Relaxed point defects in GaIr2 (Pmma)

Each is one defect in a periodic cell, named by the atoms that it adds and removes. Nearby atoms may have rearranged, and its site needn't be the most stable one. Unless it was free, the lattice is the bulk crystal's, which may come from another functional.

One Ir vacancy (Ga48Ir95), relaxed in r2SCAN:
143
Lattice="0 0 -9.1478 0 8.4538 4.5739 26.2325 0 0" pbc="T T T"
Ir 17.594 1.409 -8.231
Ir 21.755 1.409 -8.231
Ga 19.674 0 -8.082
Ga 4.36 0.053 -7.858
Ga 8.756 0.053 -7.858
Ir 15.427 2.823 -7.332
Ir 23.921 2.823 -7.332
Ir 13.143 1.409 -6.998
Ir 26.205 1.409 -6.998
Ir 2.237 2.85 -6.304
Ir 10.879 2.85 -6.304
Ir 19.674 1.409 -5.85
Ir 19.674 4.227 -5.85
Ga 17.438 0 -5.834
Ga 21.911 0 -5.834
Ga 17.438 2.818 -5.834
Ga 21.911 2.818 -5.834
Ga 17.44 5.636 -5.834
Ga 21.908 5.636 -5.834
Ga 6.558 0.04 -5.717
Ga 6.558 2.778 -5.717
Ga 6.558 5.63 -5.682
Ir 4.457 1.409 -5.533
Ir 8.659 1.409 -5.533
Ir 4.487 4.215 -5.493
Ir 8.629 4.215 -5.493
Ir 15.151 1.409 -5.018
Ir 24.198 1.409 -5.018
Ir 15.142 4.229 -5.012
Ir 24.207 4.229 -5.012
Ir 15.143 7.042 -5.015
Ir 24.205 7.042 -5.015
Ga 0.087 0.004 -4.696
Ga 13.029 0.004 -4.696
Ga 0.087 2.814 -4.696
Ga 13.029 2.814 -4.696
Ga 0.103 5.638 -4.694
Ga 13.013 5.638 -4.694
Ir 2.162 1.409 -4
Ir 10.954 1.409 -4
Ir 2.18 4.204 -4.021
Ir 10.937 4.204 -4.021
Ir 2.191 7.072 -4.009
Ir 10.925 7.072 -4.009
Ir 17.592 1.409 -3.665
Ir 21.757 1.409 -3.665
Ir 17.593 4.226 -3.668
Ir 21.755 4.226 -3.668
Ir 17.594 7.047 -3.669
Ir 21.754 7.047 -3.669
Ga 19.674 0 -3.507
Ga 19.674 2.818 -3.507
Ga 19.674 5.636 -3.505
Ir 6.558 1.409 -3.35
Ga 4.33 2.825 -3.279
Ga 8.786 2.825 -3.279
Ir 6.558 4.236 -3.327
Ga 4.332 5.645 -3.272
Ga 8.784 5.645 -3.272
Ir 6.558 7.117 -3.332
Ir 15.427 0.002 -2.759
Ir 23.922 0.002 -2.759
Ir 15.427 2.816 -2.759
Ir 23.922 2.816 -2.759
Ir 15.431 5.638 -2.755
Ir 23.918 5.638 -2.755
Ir 15.427 8.449 -2.758
Ir 23.921 8.449 -2.758
Ir 13.146 1.409 -2.392
Ir 26.203 1.409 -2.392
Ir 13.158 4.229 -2.43
Ir 26.19 4.229 -2.43
Ir 13.151 7.051 -2.425
Ir 26.198 7.051 -2.425
Ir 2.221 2.895 -1.728
Ir 10.895 2.895 -1.728
Ir 2.256 5.624 -1.73
Ir 10.86 5.624 -1.73
Ir 2.237 8.421 -1.73
Ir 10.879 8.421 -1.73
Ga 17.436 0.002 -1.259
Ga 21.913 0.002 -1.259
Ir 19.674 1.409 -1.28
Ga 17.436 2.816 -1.259
Ga 21.913 2.816 -1.259
Ir 19.674 4.226 -1.277
Ga 17.44 5.636 -1.26
Ga 21.908 5.636 -1.26
Ir 19.674 7.045 -1.276
Ga 6.558 5.641 -1.108
Ga 6.558 0.045 -1.049
Ir 4.447 1.409 -1.025
Ir 8.67 1.409 -1.025
Ga 6.558 2.773 -1.049
Ir 4.496 4.211 -0.905
Ir 8.62 4.211 -0.905
Ir 4.487 7.057 -0.92
Ir 8.629 7.057 -0.92
Ir 15.155 1.409 -0.439
Ir 24.193 1.409 -0.439
Ir 15.143 4.229 -0.441
Ir 24.205 4.229 -0.441
Ir 15.142 7.043 -0.438
Ir 24.207 7.043 -0.438
Ga 0.09 0.002 -0.113
Ga 13.027 0.002 -0.113
Ga 0.09 2.816 -0.113
Ga 13.027 2.816 -0.113
Ga 0.103 5.634 -0.12
Ga 13.013 5.634 -0.12
Ir 2.203 1.409 0.544
Ir 10.913 1.409 0.544
Ir 2.191 4.199 0.565
Ir 10.925 4.199 0.565
Ir 2.18 7.067 0.553
Ir 10.937 7.067 0.553
Ir 17.594 4.225 0.905
Ir 21.754 4.225 0.905
Ir 17.593 7.046 0.906
Ir 21.755 7.046 0.906
Ga 19.674 2.818 1.066
Ga 19.674 5.636 1.069
Ir 6.558 4.155 1.241
Ir 6.558 7.035 1.247
Ga 4.36 2.765 1.29
Ga 8.756 2.765 1.29
Ga 4.332 5.626 1.302
Ga 8.784 5.626 1.302
Ga 4.33 8.447 1.295
Ga 8.786 8.447 1.295
Ir 15.431 5.634 1.819
Ir 23.918 5.634 1.819
Ir 13.151 4.22 2.149
Ir 26.198 4.22 2.149
Ir 13.158 7.043 2.144
Ir 26.19 7.043 2.144
Ir 2.256 5.648 2.844
Ir 10.86 5.648 2.844
Ir 2.221 8.377 2.846
Ir 10.895 8.377 2.846
Ir 19.674 7.045 3.297
Ir 4.496 7.06 3.669
Ir 8.62 7.06 3.669
